Relaxed crystal structures

Pb2WO5 (C2/c), relaxed in r2SCAN:
{"group": "C2/c", "cell": {"a": 13.077, "b": 5.736, "c": 7.521, "beta": 123.79}, "sites": [["Pb", "8f", 0.159, 0.5119, 0.5069], ["W", "4a", 0, 0, 0], ["O", "4e", 0, 0.1059, 0.25], ["O", "8f", 0.1658, 0.1102, 0.1322], ["O", "8f", 0.9447, 0.2975, 0.8728]]}

PbGe2O5 (C2/c), relaxed in r2SCAN:
{"group": "C2/c", "cell": {"a": 6.809, "b": 9.041, "c": 6.994, "beta": 113.67}, "sites": [["Pb", "4e", 0.5, 0.1722, 0.25], ["Ge", "4a", 0, 0, 0.5], ["Ge", "4e", 0.5, 0.1905, 0.75], ["O", "4e", 0, 0.0625, 0.75], ["O", "8f", 0.7034, 0.076, 0.922], ["O", "8f", 0.9021, 0.1954, 0.398]]}

Bi2SiO5 (Aem2), relaxed in r2SCAN:
{"group": "Aem2", "cell": {"a": 5.455, "b": 15.254, "c": 5.326}, "sites": [["Bi", "8d", 0.2419, 0.084, 0], ["Si", "4c", 0.3208, 0.25, 0.4326], ["O", "4c", 0.4719, 0.25, 0.7022], ["O", "8d", 0.1783, 0.1582, 0.4093], ["O", "4a", 0, 0, 0.7233], ["O", "4b", 0.5, 0, 0.7249]]}

Bi2SiO5 (Cmcm), relaxed in r2SCAN:
{"group": "Cmcm", "cell": {"a": 15.148, "b": 5.481, "c": 5.306}, "sites": [["Bi", "8g", 0.1651, 0.2168, 0.25], ["Si", "4c", 0, 0.3193, 0.75], ["O", "4b", 0, 0.5, 0], ["O", "8g", 0.0919, 0.1729, 0.75], ["O", "8e", 0.2496, 0, 0]]}

SrGe2O5 (P-1), relaxed in r2SCAN:
{"group": "P-1", "cell": {"a": 5.565, "b": 5.632, "c": 6.936, "alpha": 105.63, "beta": 101.33, "gamma": 106.66}, "sites": [["Sr", "2i", 0.3459, 0.6777, 0.2217], ["Ge", "1a", 0, 0, 0], ["Ge", "1b", 0, 0, 0.5], ["Ge", "2i", 0.3017, 0.6818, 0.7313], ["O", "2i", -0.0384, 0.0859, 0.7639], ["O", "2i", 0.0798, 0.695, 0.8799], ["O", "2i", 0.2443, 0.3592, 0.5697], ["O", "2i", 0.2899, 0.8853, 0.5803], ["O", "2i", 0.3885, 0.2244, 0.0835]]}

SnGe2O5 (P-1), relaxed in r2SCAN:
{"group": "P-1", "cell": {"a": 5.457, "b": 5.689, "c": 7.025, "alpha": 110.82, "beta": 99.56, "gamma": 105.75}, "sites": [["Sn", "2i", 0.3152, 0.6783, 0.2116], ["Ge", "1a", 0, 0, 0], ["Ge", "1b", 0, 0, 0.5], ["Ge", "2i", 0.3127, 0.6728, 0.7118], ["O", "2i", -0.0065, 0.124, 0.7818], ["O", "2i", 0.0536, 0.6825, 0.8345], ["O", "2i", 0.2693, 0.3358, 0.5621], ["O", "2i", 0.2742, 0.8441, 0.5451], ["O", "2i", 0.3736, 0.1844, 0.106]]}
